Relaxed structures from a DFT study of interstitial H near the interface of SiO2 on Si(001) (model 2)

They can include metastable forms and reference structures, such as a clean host or a free molecule. Learned potentials proposed many of the starting structures, and made any amorphous part.

A periodic cell (H7O84Si167, charge -1), relaxed in r2SCAN:
258
Lattice="12.1738 0 0 0 12.1738 0 0.0833 -0.0539 29.9199" pbc="T T T"
H 12.023 8.1 0.054
H 12.026 10.469 0.229
Si 9.017 6.895 0.256
Si 7.033 10.754 0.567
Si 4.12 5.266 0.693
O 7.811 7.902 0.694
Si 0.988 0.474 0.826
O 8.517 5.522 0.954
H 3.541 1.258 1.14
Si 10.085 2.952 1.097
O 3.895 6.822 1.077
Si 11.106 7.697 1.131
Si 11.108 11.438 1.066
Si 4.929 1.766 1.248
Si 0.018 4.092 1.218
O 2.137 11.52 1.177
O 2.996 9.122 1.888
Si 7.297 8.837 1.961
Si 6.158 0.058 2.248
Si 8.741 4.528 2.241
Si 1.174 2.367 2.294
Si 9.944 1.016 2.384
Si 4.754 3.769 2.391
Si 3.536 7.67 2.427
Si 12.04 6.038 2.48
Si 10.943 9.61 2.473
Si 2.52 10.589 2.458
Si 5.577 8.004 3.532
Si 7.964 0.689 3.633
Si 6.752 4.253 3.561
Si 4.356 11.501 3.642
Si 2.971 3.025 3.702
Si 1.787 6.678 3.702
Si 9.005 9.184 3.651
Si 11.623 1.777 3.801
Si 10.261 5.431 3.832
Si 0.612 10.215 3.796
Si 6.13 6.118 4.906
Si 3.674 1.17 4.994
Si 7.289 2.458 5.017
Si 9.625 7.335 5.05
Si 4.937 9.718 5.041
Si 8.478 11.008 5.021
Si 10.966 3.606 5.132
Si 2.393 4.85 5.064
Si 0.037 12.102 5.102
Si 1.216 8.441 5.157
Si 4.289 5.482 6.323
Si 1.876 0.557 6.41
Si 5.472 1.829 6.379
Si 9.108 3.02 6.427
Si 7.851 6.695 6.419
Si 11.496 7.883 6.425
Si 3.092 9.092 6.41
Si 6.705 10.366 6.42
Si 10.334 11.536 6.395
Si 0.602 4.253 6.472
Si 4.868 3.659 7.735
Si 6.085 0.009 7.759
Si 9.733 1.183 7.765
Si 1.241 2.392 7.77
Si 8.497 4.859 7.77
Si 12.134 6.078 7.807
Si 3.675 7.273 7.756
Si 7.276 8.529 7.777
Si 10.931 9.724 7.776
Si 2.472 10.92 7.776
Si 7.917 0.579 9.121
Si 11.577 1.773 9.122
Si 3.052 3.034 9.125
Si 6.683 4.242 9.134
Si 1.822 6.705 9.12
Si 5.461 7.917 9.142
Si 9.107 9.116 9.13
Si 0.612 10.327 9.116
Si 4.28 11.567 9.132
Si 10.314 5.457 9.157
Si 3.658 1.2 10.501
Si 7.283 2.384 10.476
Si 10.938 3.594 10.468
Si 2.429 4.87 10.465
Si 6.095 6.095 10.482
Si 9.722 7.312 10.495
Si 1.217 8.528 10.507
Si 4.863 9.754 10.502
Si 8.522 10.94 10.499
Si 12.188 12.128 10.515
Si 9.112 2.957 11.821
Si 0.591 4.246 11.798
Si 4.266 5.477 11.82
Si 1.85 0.561 11.882
Si 5.477 1.786 11.875
Si 7.906 6.726 11.858
Si 11.539 7.934 11.86
Si 3.035 9.179 11.872
Si 6.69 10.364 11.852
Si 10.358 11.499 11.879
Si 1.241 2.436 13.148
Si 8.495 4.821 13.101
Si 12.115 6.066 13.139
Si 3.681 7.328 13.147
Si 9.706 1.132 13.218
Si 4.896 3.653 13.182
Si 7.345 8.595 13.228
Si 10.974 9.716 13.33
Si 6.028 12.123 13.273
Si 2.423 10.938 13.356
Si 1.795 6.731 14.386
Si 11.591 1.791 14.461
Si 3.075 3.033 14.507
Si 6.734 4.263 14.536
Si 10.264 5.423 14.475
Si 5.51 7.952 14.519
Si 7.864 0.515 14.607
Si 9.131 9.159 14.713
Si 0.592 10.342 14.775
Si 4.26 11.495 14.758
Si 2.533 4.974 15.701
Si 10.963 3.596 15.788
Si 6.346 6.197 15.824
Si 7.393 2.44 15.862
Si 9.395 7.107 15.881
Si 12.142 0.139 16.027
Si 3.659 1.278 15.969
Si 1.153 8.342 15.979
Si 4.851 9.562 16.124
Si 8.483 10.979 16.165
O 7.86 6.649 16.449
Si 0.601 4.478 16.962
Si 4.214 6.025 17.038
Si 11.482 7.283 17.135
Si 5.558 1.981 17.205
Si 9.344 2.601 17.198
Si 10.092 0.272 17.259
Si 3.202 8.216 17.3
Si 1.787 0.905 17.353
Si 6.742 9.949 17.549
O 12.117 5.849 17.614
O 5.304 3.321 18.095
H 2.156 11.948 18.242
O 6.021 0.841 18.26
Si 1.448 2.992 18.522
O 11.334 8.089 18.532
O 9.133 3.372 18.659
Si 4.257 4.394 18.708
O 2.99 8.521 18.907
O 2.878 3.599 19.048
Si 6.019 11.598 19.025
O 9.891 10.162 19.194
O 8.832 7.836 19.423
Si 7.277 8.382 19.354
Si 10.478 11.655 19.416
O 6.251 7.111 19.504
Si 10.237 8.639 19.558
O 4.525 11.362 19.622
O 0.465 2.915 19.81
O 12.051 11.681 19.863
O 4.866 4.928 20.109
Si 8.898 3.207 20.258
O 7.058 11.692 20.271
O 7.883 1.979 20.51
Si 2.933 8.325 20.516
H 7.061 9.194 20.574
O 9.639 0.071 20.675
Si 5.375 6.356 20.663
O 2.326 0.028 20.8
Si 8.108 0.468 21.041
O 10.305 2.877 20.978
O 8.241 4.501 20.986
O 4.068 7.263 21.005
O 1.436 7.903 20.959
O 10.964 8.648 20.99
Si 3.652 11.271 20.976
Si 11.89 2.738 21.222
O 3.24 9.735 21.225
Si 0.75 12.091 21.18
Si 12.187 7.892 21.737
O 0.161 1.291 21.79
O 11.706 6.353 21.806
O 6.308 5.994 21.945
O 4.558 11.732 22.222
O 0.126 3.836 22.315
Si 7.341 4.788 22.321
O 0.665 10.941 22.282
H 7.917 0.353 22.488
O 6.592 3.412 22.761
Si 12.008 5.277 22.964
O 0.098 8.612 23.194
O 8.251 5.229 23.59
Si 12.215 10.195 23.559
O 1.15 5.802 23.716
O 10.709 10.766 23.747
Si 4.595 0.01 23.771
O 4.966 1.575 23.758
O 10.814 5.293 24.033
Si 6.115 2.64 24.109
O 3.133 11.91 24.406
Si 9.422 4.784 24.631
O 5.7 11.389 24.622
O 9.541 3.169 24.727
O 8.198 10.656 24.742
O 7.33 1.844 24.84
O 0.962 10.485 24.862
O 3.25 5.252 24.987
O 5.631 6.351 24.978
O 6.338 8.878 24.962
Si 9.727 11.089 24.999
O 5.489 3.747 25.092
O 9.672 0.531 25.222
Si 1.667 5.436 25.191
Si 6.732 10.396 25.352
Si 8.838 1.905 25.451
Si 4.744 5.104 25.509
Si 2.381 10.976 25.487
O 0.989 4.015 25.617
Si 6.061 7.606 25.901
O 3.313 9.711 25.876
O 9.195 5.451 26.089
O 1.304 6.662 26.188
O 10.313 10.126 26.151
O 2.95 2.514 26.503
O 7.389 7.252 26.748
O 0.48 1.594 26.804
Si 1.411 2.939 26.764
O 4.861 7.919 26.936
O 2.144 11.762 26.871
O 8.782 2.218 27.027
O 6.683 10.553 26.979
O 4.701 5.16 27.124
H 3.642 2.597 27.168
Si 8.265 6.009 27.296
Si 3.739 9.016 27.289
O 12.038 8.536 27.488
Si 11.112 9.891 27.536
Si 1.103 7.459 27.592
Si 0.894 0.251 27.654
O 7.272 4.797 27.736
O 11.938 11.279 27.725
O 2.439 8.317 27.942
O 5.392 2.916 28.098
O 1.204 3.705 28.153
Si 5.743 4.506 28.16
O 5.537 0.307 28.278
O 4.429 10.079 28.307
Si 5.854 10.878 28.372
O 9.227 0.143 28.525
Si 8.878 1.721 28.552
O 9.122 6.544 28.561
O 0.933 6.289 28.717
O 9.934 9.775 28.66
O 1.303 0.733 29.142
Si 5.869 1.689 29.066
O 7.457 1.89 29.299
Si 1.32 4.805 29.313
O 9.904 2.645 29.388
O 5.489 5.138 29.614
Si 9.392 11.053 29.584
O 2.884 4.755 29.79

A periodic cell (H7O84Si167, charge -1), relaxed in r2SCAN:
258
Lattice="12.1738 0 0 0 12.1738 0 0.0833 -0.0539 29.9199" pbc="T T T"
H 12.094 8.158 0.049
Si 9.012 6.993 0.263
Si 7.011 10.716 0.418
Si 4.105 5.237 0.678
Si 0.922 0.383 0.816
O 7.838 7.97 0.776
O 8.588 5.568 0.92
H 3.55 1.221 1.09
Si 10.061 3.019 1.099
O 3.823 6.777 1.08
Si 11.145 7.751 1.102
O 2.03 11.397 1.148
Si 4.952 1.707 1.222
Si 0.033 4.1 1.228
Si 10.886 11.62 1.248
O 2.991 9.085 1.909
Si 7.268 8.975 2.05
Si 8.725 4.598 2.232
Si 6.166 12.114 2.198
Si 1.136 2.319 2.292
Si 4.747 3.721 2.351
Si 3.546 7.635 2.444
Si 9.916 1.142 2.472
Si 12.055 6.069 2.472
Si 10.997 9.642 2.483
Si 2.513 10.553 2.468
H 6.784 10.218 3.013
Si 6.734 4.252 3.536
Si 5.599 7.972 3.521
Si 7.926 0.623 3.621
Si 9.05 9.139 3.647
Si 4.352 11.481 3.615
Si 2.965 2.988 3.671
Si 1.792 6.67 3.721
Si 10.276 5.444 3.825
Si 0.639 10.207 3.835
Si 11.647 1.792 3.867
Si 6.114 6.1 4.898
Si 3.677 1.146 4.971
Si 7.314 2.447 4.974
Si 2.394 4.82 5.049
Si 4.929 9.682 5.012
Si 8.513 10.961 5.009
Si 9.667 7.328 5.064
Si 0.048 12.091 5.133
Si 10.972 3.634 5.152
Si 1.22 8.42 5.187
Si 5.49 1.812 6.343
Si 4.29 5.456 6.317
Si 1.895 0.551 6.418
Si 9.109 3.014 6.42
Si 7.858 6.682 6.396
Si 3.103 9.086 6.415
Si 6.706 10.342 6.384
Si 10.333 11.529 6.41
Si 0.617 4.252 6.483
Si 11.509 7.867 6.458
Si 6.099 -0.011 7.729
Si 4.882 3.637 7.719
Si 3.678 7.256 7.748
Si 9.743 1.182 7.767
Si 1.25 2.384 7.774
Si 8.501 4.857 7.761
Si 12.153 6.067 7.829
Si 7.28 8.516 7.757
Si 10.94 9.719 7.789
Si 2.478 10.909 7.782
Si 7.919 0.569 9.108
Si 11.585 1.768 9.124
Si 3.068 3.02 9.119
Si 6.69 4.233 9.124
Si 1.84 6.696 9.131
Si 5.468 7.902 9.128
Si 9.105 9.106 9.123
Si 0.62 10.322 9.123
Si 4.295 11.559 9.119
Si 10.319 5.444 9.155
Si 3.668 1.187 10.495
Si 7.289 2.374 10.466
Si 10.945 3.587 10.47
Si 2.447 4.857 10.464
Si 6.102 6.085 10.474
Si 9.728 7.304 10.488
Si 1.228 8.521 10.51
Si 4.872 9.742 10.489
Si 8.525 10.932 10.491
Si 12.193 12.123 10.517
Si 9.116 2.948 11.816
Si 0.603 4.238 11.794
Si 4.278 5.47 11.819
Si 6.695 10.356 11.844
Si 1.859 0.553 11.879
Si 5.484 1.781 11.869
Si 7.913 6.718 11.85
Si 11.545 7.926 11.854
Si 3.046 9.174 11.869
Si 10.36 11.492 11.874
Si 1.248 2.429 13.144
Si 8.503 4.815 13.093
Si 12.125 6.06 13.133
Si 3.69 7.323 13.143
Si 9.709 1.125 13.214
Si 4.904 3.647 13.178
Si 7.352 8.588 13.22
Si 10.98 9.71 13.324
Si 6.032 12.116 13.265
Si 2.431 10.933 13.354
Si 1.803 6.728 14.381
Si 11.595 1.786 14.454
Si 3.081 3.029 14.503
Si 6.741 4.261 14.527
Si 10.272 5.418 14.469
Si 5.519 7.948 14.513
Si 7.866 0.51 14.6
Si 9.136 9.154 14.705
Si 0.597 10.337 14.769
Si 4.267 11.493 14.755
Si 2.54 4.971 15.696
Si 10.969 3.592 15.784
Si 6.354 6.193 15.818
Si 7.396 2.44 15.851
Si 9.402 7.103 15.875
Si 12.144 0.136 16.022
Si 3.664 1.277 15.967
Si 1.16 8.339 15.974
Si 4.86 9.559 16.118
Si 8.486 10.975 16.154
O 7.868 6.643 16.444
Si 0.607 4.476 16.957
Si 4.222 6.021 17.033
Si 11.488 7.281 17.131
Si 10.091 0.27 17.248
Si 5.564 1.985 17.198
Si 9.344 2.6 17.189
Si 1.788 0.903 17.346
Si 3.211 8.213 17.292
Si 6.753 9.945 17.542
O 12.122 5.847 17.611
O 5.312 3.318 18.101
O 6.043 0.84 18.24
H 2.152 11.94 18.227
Si 1.454 2.992 18.518
O 11.339 8.088 18.529
O 9.123 3.373 18.649
Si 4.263 4.395 18.707
O 2.999 8.522 18.899
O 2.885 3.599 19.045
Si 6.02 11.599 19.007
O 9.883 10.155 19.189
Si 7.288 8.38 19.347
O 8.84 7.828 19.426
Si 10.46 11.653 19.405
O 6.257 7.113 19.49
Si 10.243 8.637 19.556
O 4.513 11.371 19.578
O 0.471 2.921 19.808
O 12.032 11.682 19.853
O 4.867 4.937 20.108
Si 8.892 3.209 20.249
O 7.037 11.697 20.27
O 7.87 1.988 20.505
Si 2.946 8.337 20.509
H 7.07 9.193 20.566
O 9.619 0.07 20.661
Si 5.384 6.365 20.656
O 2.308 0.036 20.753
Si 3.641 11.292 20.933
Si 8.091 0.475 21.033
O 10.301 2.866 20.959
O 8.256 4.509 20.984
O 4.083 7.28 21.002
O 1.451 7.914 20.959
O 10.977 8.655 20.986
Si 11.884 2.739 21.213
O 3.25 9.754 21.207
Si 0.741 12.096 21.159
Si 12.202 7.903 21.735
O 0.155 1.293 21.781
O 11.723 6.364 21.81
O 6.324 6.01 21.934
O 4.536 11.794 22.168
O 0.104 3.838 22.311
Si 7.361 4.811 22.32
O 0.677 10.947 22.265
H 7.906 0.362 22.481
O 6.612 3.439 22.769
Si 12.017 5.282 22.963
O 0.116 8.625 23.193
Si 12.234 10.21 23.55
O 8.271 5.265 23.586
Si 4.603 0.037 23.723
O 4.979 1.601 23.743
O 1.175 5.777 23.708
O 10.731 10.778 23.753
O 10.833 5.321 24.045
Si 6.132 2.655 24.108
O 3.154 11.939 24.39
O 5.73 11.386 24.509
Si 9.435 4.817 24.635
O 9.545 3.199 24.712
O 8.229 10.652 24.699
O 7.344 1.849 24.832
O 5.633 6.352 24.943
O 6.35 8.877 24.892
O 0.975 10.52 24.852
O 3.262 5.219 25
Si 9.741 11.11 24.994
O 5.513 3.749 25.108
O 9.679 0.551 25.214
Si 1.678 5.401 25.184
Si 6.744 10.4 25.267
Si 8.852 1.931 25.438
Si 4.764 5.108 25.509
Si 2.402 10.999 25.465
O 1.001 3.974 25.597
Si 6.07 7.618 25.849
O 3.321 9.719 25.825
O 9.213 5.479 26.098
O 1.303 6.62 26.185
O 10.322 10.179 26.179
O 2.939 2.493 26.579
O 7.397 7.276 26.7
O 0.476 1.561 26.812
Si 1.394 2.921 26.776
O 4.869 7.934 26.881
O 6.674 10.583 26.883
O 2.176 11.771 26.862
O 8.807 2.264 27.011
O 4.736 5.192 27.121
H 3.637 2.651 27.225
Si 3.747 9.027 27.239
Si 8.28 6.061 27.298
O 12.03 8.502 27.465
Si 11.137 9.875 27.538
Si 1.114 7.442 27.575
Si 0.921 0.229 27.66
O 7.302 4.846 27.76
O 12.028 11.203 27.803
O 2.443 8.325 27.89
O 5.431 2.95 28.094
O 1.119 3.711 28.141
O 5.508 0.343 28.177
Si 5.772 4.539 28.167
O 4.433 10.104 28.24
Si 5.857 10.917 28.278
O 9.346 0.185 28.466
Si 8.902 1.74 28.525
O 9.113 6.647 28.557
O 0.958 6.295 28.725
O 10.009 9.798 28.715
Si 5.871 1.683 29.028
O 1.279 0.72 29.163
O 7.471 1.825 29.259
Si 1.32 4.797 29.303
O 9.884 2.677 29.401
Si 9.371 11.099 29.54
O 5.493 5.161 29.621
O 2.895 4.702 29.734

A periodic cell (H7O84Si167, charge -1), relaxed in r2SCAN:
258
Lattice="12.1738 0 0 0 12.1738 0 0.0833 -0.0539 29.9199" pbc="T T T"
H 12.028 8.15 0.013
Si 9.011 6.949 0.236
Si 6.928 10.77 0.521
Si 4.109 5.273 0.681
O 7.725 7.835 0.704
Si 0.975 0.445 0.83
O 8.622 5.52 0.898
H 9.336 9.816 0.972
H 3.519 1.269 1.135
Si 10.063 2.961 1.097
O 3.875 6.824 1.076
Si 11.099 7.786 1.098
Si 4.912 1.776 1.234
Si 0.01 4.102 1.22
O 2.08 11.459 1.181
Si 10.989 11.669 1.218
Si 7.289 8.867 1.921
O 2.992 9.119 1.913
Si 6.116 0.049 2.221
Si 8.742 4.566 2.223
Si 1.154 2.364 2.307
Si 4.742 3.777 2.379
Si 12.037 6.091 2.444
Si 3.543 7.667 2.437
Si 10.998 9.705 2.439
Si 9.957 1.113 2.489
Si 2.518 10.583 2.489
Si 6.746 4.282 3.539
Si 5.592 8.016 3.525
Si 7.937 0.647 3.619
Si 9.042 9.2 3.593
Si 4.35 11.514 3.649
Si 2.964 3.03 3.696
Si 1.783 6.686 3.701
Si 10.273 5.46 3.815
Si 0.636 10.223 3.845
Si 11.664 1.814 3.88
Si 6.13 6.135 4.904
Si 3.674 1.181 4.996
Si 7.319 2.47 4.979
Si 9.638 7.363 5.033
Si 4.937 9.72 5.037
Si 8.494 10.986 5.014
Si 2.394 4.859 5.061
Si 0.065 12.111 5.139
Si 10.981 3.661 5.156
Si 1.23 8.436 5.179
Si 4.296 5.489 6.319
Si 1.895 0.576 6.438
Si 5.498 1.836 6.353
Si 9.118 3.036 6.421
Si 7.864 6.709 6.404
Si 11.502 7.889 6.431
Si 3.106 9.095 6.421
Si 6.711 10.363 6.412
Si 10.339 11.544 6.399
Si 0.62 4.279 6.492
Si 6.102 0.016 7.744
Si 4.887 3.664 7.721
Si 9.743 1.196 7.762
Si 1.252 2.41 7.784
Si 8.505 4.876 7.763
Si 12.146 6.097 7.823
Si 3.689 7.276 7.762
Si 7.285 8.533 7.774
Si 10.941 9.732 7.779
Si 2.486 10.925 7.785
Si 7.927 0.588 9.117
Si 11.585 1.782 9.125
Si 3.073 3.043 9.124
Si 6.694 4.253 9.13
Si 1.837 6.717 9.13
Si 5.474 7.919 9.144
Si 9.115 9.123 9.129
Si 0.622 10.335 9.12
Si 4.298 11.574 9.129
Si 10.322 5.462 9.158
Si 3.671 1.206 10.5
Si 7.293 2.393 10.472
Si 10.945 3.602 10.472
Si 2.447 4.877 10.466
Si 6.107 6.1 10.486
Si 9.73 7.318 10.496
Si 1.229 8.538 10.513
Si 4.877 9.759 10.5
Si 8.531 10.948 10.496
Si 12.197 12.136 10.516
Si 9.12 2.962 11.823
Si 0.605 4.25 11.796
Si 4.279 5.484 11.824
Si 1.862 0.566 11.881
Si 5.488 1.793 11.874
Si 7.917 6.73 11.861
Si 11.549 7.938 11.86
Si 3.048 9.188 11.873
Si 6.702 10.369 11.852
Si 10.367 11.504 11.878
Si 1.25 2.44 13.147
Si 8.505 4.825 13.103
Si 12.127 6.07 13.138
Si 3.692 7.336 13.148
Si 9.714 1.135 13.219
Si 4.906 3.658 13.183
Si 7.355 8.6 13.229
Si 10.983 9.72 13.33
Si 6.037 12.127 13.271
Si 2.433 10.944 13.357
Si 1.807 6.735 14.387
Si 11.6 1.793 14.46
Si 3.084 3.037 14.507
Si 6.743 4.266 14.537
Si 10.276 5.425 14.475
Si 5.521 7.957 14.521
Si 7.872 0.516 14.607
Si 9.14 9.162 14.713
Si 0.602 10.345 14.774
Si 4.27 11.499 14.759
Si 2.543 4.978 15.7
Si 10.972 3.597 15.789
Si 6.356 6.2 15.825
Si 7.399 2.441 15.861
Si 9.406 7.11 15.88
Si 12.148 0.141 16.027
Si 3.666 1.281 15.968
Si 1.164 8.346 15.98
Si 4.861 9.564 16.127
Si 8.488 10.98 16.164
O 7.871 6.65 16.448
Si 0.611 4.479 16.961
Si 4.224 6.026 17.04
Si 11.492 7.285 17.134
Si 5.565 1.98 17.205
Si 9.349 2.602 17.196
Si 10.096 0.272 17.257
Si 3.212 8.217 17.304
Si 1.795 0.905 17.35
O 12.126 5.851 17.613
Si 6.752 9.945 17.552
O 5.312 3.32 18.096
H 2.165 11.948 18.238
O 6.025 0.836 18.256
Si 1.456 2.99 18.519
O 11.344 8.091 18.532
O 9.13 3.375 18.654
Si 4.265 4.393 18.709
O 3.002 8.52 18.911
O 2.885 3.598 19.047
Si 6.02 11.595 19.024
O 9.891 10.154 19.195
O 8.843 7.827 19.423
Si 7.289 8.376 19.357
Si 10.475 11.649 19.411
O 6.262 7.106 19.51
Si 10.246 8.633 19.561
O 4.525 11.357 19.616
O 0.47 2.906 19.804
O 12.05 11.677 19.849
O 4.873 4.925 20.11
Si 8.897 3.202 20.254
O 7.055 11.688 20.274
O 7.881 1.974 20.501
Si 2.944 8.322 20.521
H 7.077 9.19 20.576
O 9.637 0.065 20.67
Si 5.385 6.351 20.668
O 2.321 0.014 20.794
Si 8.107 0.466 21.039
O 10.306 2.861 20.964
O 8.249 4.494 20.991
O 4.08 7.26 21.009
O 1.447 7.897 20.962
O 10.976 8.639 20.991
Si 3.655 11.269 20.973
Si 11.889 2.724 21.213
O 3.253 9.732 21.231
Si 0.745 12.079 21.171
Si 12.198 7.883 21.74
O 0.159 1.28 21.782
O 11.717 6.344 21.809
O 6.316 5.984 21.95
O 4.559 11.75 22.212
O 0.119 3.821 22.307
Si 7.349 4.778 22.327
O 0.645 10.925 22.268
H 7.92 0.355 22.486
O 6.605 3.399 22.765
Si 12.01 5.261 22.961
O 0.111 8.601 23.198
O 8.256 5.219 23.599
Si 12.198 10.187 23.55
O 1.161 5.761 23.712
O 10.678 10.723 23.729
Si 4.595 0.016 23.765
O 4.965 1.582 23.769
O 10.817 5.277 24.031
Si 6.128 2.633 24.119
O 3.132 11.903 24.393
Si 9.425 4.789 24.648
O 5.705 11.395 24.606
O 9.534 3.181 24.796
O 8.197 10.65 24.805
O 7.338 1.834 24.852
O 6.318 8.886 24.948
O 0.934 10.517 24.852
O 3.25 5.192 24.997
O 5.604 6.358 24.959
Si 9.731 11.093 24.998
O 5.519 3.749 25.101
O 9.694 0.539 25.161
Si 1.666 5.377 25.186
Si 6.711 10.399 25.367
Si 8.844 1.885 25.473
Si 4.751 5.095 25.51
Si 2.367 10.974 25.47
O 0.984 3.953 25.601
O 3.263 9.678 25.84
Si 6.038 7.612 25.884
O 9.207 5.491 26.09
O 1.294 6.592 26.186
O 10.368 10.193 26.166
O 2.94 2.476 26.527
O 7.367 7.261 26.728
O 0.469 1.55 26.833
Si 1.398 2.899 26.772
O 4.842 7.923 26.922
O 2.163 11.76 26.861
O 6.604 10.55 26.988
O 8.795 2.095 27.064
O 4.724 5.167 27.124
H 3.632 2.574 27.191
Si 8.267 6.044 27.29
Si 3.695 8.998 27.259
O 12.031 8.495 27.435
Si 11.137 9.872 27.544
Si 1.081 7.416 27.571
Si 0.923 0.219 27.681
O 7.297 4.82 27.751
O 12.036 11.193 27.846
O 2.416 8.272 27.92
O 5.435 2.928 28.097
O 1.183 3.691 28.146
O 5.436 0.323 28.246
Si 5.767 4.518 28.163
O 4.332 10.086 28.276
Si 5.752 10.891 28.366
O 9.122 6.612 28.54
O 9.261 -0.002 28.587
Si 8.888 1.559 28.584
O 0.899 6.269 28.718
O 10.011 9.719 28.684
Si 5.857 1.671 29.05
O 1.331 0.736 29.165
O 7.45 1.762 29.3
Si 1.309 4.79 29.304
O 9.883 2.534 29.423
O 5.488 5.147 29.616
Si 9.372 10.881 29.722
O 2.877 4.752 29.773
